Relaxed surfaces of BaSiN2 (Cmce)

Miller indices refer to the conventional cell with roughly a = 5.6 Å, b = 11.4 Å, c = 7.6 Å. A slab's termination, or an adsorbate's site, needn't be the most stable one. Unless it was free, the lattice is the bulk crystal's, which may come from another functional.

A (001) slab (8 Ba, 16 N and 8 Si atoms), relaxed in r2SCAN+rVV10:
32
Lattice="5.6001 0 0 2.8 5.6816 0 0 0 29.9694" pbc="T T F"
Ba 5.6 3.789 8.038
N 2.8 4.639 8.147
Si 5.6 0.473 8.77
N 1.362 1.297 9.359
N 4.238 1.297 9.359
Si 2.8 0.687 10.095
N 5.6 4.636 10.531
Ba 2.8 3.782 10.719
N 2.8 1.223 11.804
Ba 5.6 1.95 11.761
Si 5.6 5.196 12.22
N 4.211 4.638 13.068
N 6.989 4.638 13.068
Si 2.8 5.145 13.904
N 5.6 1.17 14.409
Ba 2.8 1.846 14.529
Ba 5.6 3.836 15.441
N 2.8 4.512 15.561
Si 5.6 0.536 16.066
N 1.411 1.044 16.902
N 4.189 1.044 16.902
Si 2.8 0.485 17.749
Ba 2.8 3.732 18.208
N 5.6 4.459 18.166
Ba 5.6 1.9 19.251
N 2.8 1.046 19.439
Si 5.6 4.995 19.874
N 4.162 4.385 20.611
N 7.038 4.385 20.611
Si 2.8 5.209 21.199
N 5.6 1.042 21.822
Ba 2.8 1.892 21.931

A (001) slab (12 Ba, 24 N and 12 Si atoms), relaxed in r2SCAN+rVV10 with the first 20 atoms held:
48
Lattice="5.6001 0 0 2.8 5.6816 0 0 0 37.5436" pbc="T T F"
N 5.6 1.155 14.375
Ba 2.8 1.868 14.495
Ba 5.6 3.813 15.474
N 2.8 4.526 15.594
Si 5.6 0.558 16.047
N 1.4 1.102 16.878
N 4.2 1.102 16.878
Si 2.8 0.558 17.709
N 5.6 4.526 18.162
Ba 2.8 3.813 18.282
Ba 5.6 1.868 19.261
N 2.8 1.155 19.381
Si 5.6 5.123 19.834
N 4.2 4.58 20.665
N 7 4.58 20.665
Si 2.8 5.123 21.496
N 5.6 1.155 21.949
Ba 2.8 1.868 22.069
Ba 5.6 3.813 23.048
N 2.8 4.526 23.168
Ba 5.6 3.738 8.045
N 2.8 4.582 8.155
Si 5.6 0.417 8.773
N 1.363 1.241 9.361
N 4.237 1.241 9.361
Si 2.8 0.634 10.102
N 5.6 4.586 10.545
Ba 2.8 3.737 10.729
N 2.8 1.176 11.808
Ba 5.6 1.91 11.753
Si 5.6 5.15 12.237
N 4.208 4.594 13.084
N 6.992 4.594 13.084
Si 2.8 5.124 13.915
Si 5.6 0.558 23.629
N 1.408 1.088 24.459
N 4.192 1.088 24.459
Si 2.8 0.531 25.306
N 5.6 4.506 25.736
Ba 2.8 3.772 25.791
Ba 5.6 1.944 26.814
N 2.8 1.096 26.999
Si 5.6 5.047 27.442
N 4.163 4.441 28.183
N 7.037 4.441 28.183
Si 2.8 5.265 28.771
N 5.6 1.1 29.388
Ba 2.8 1.943 29.498
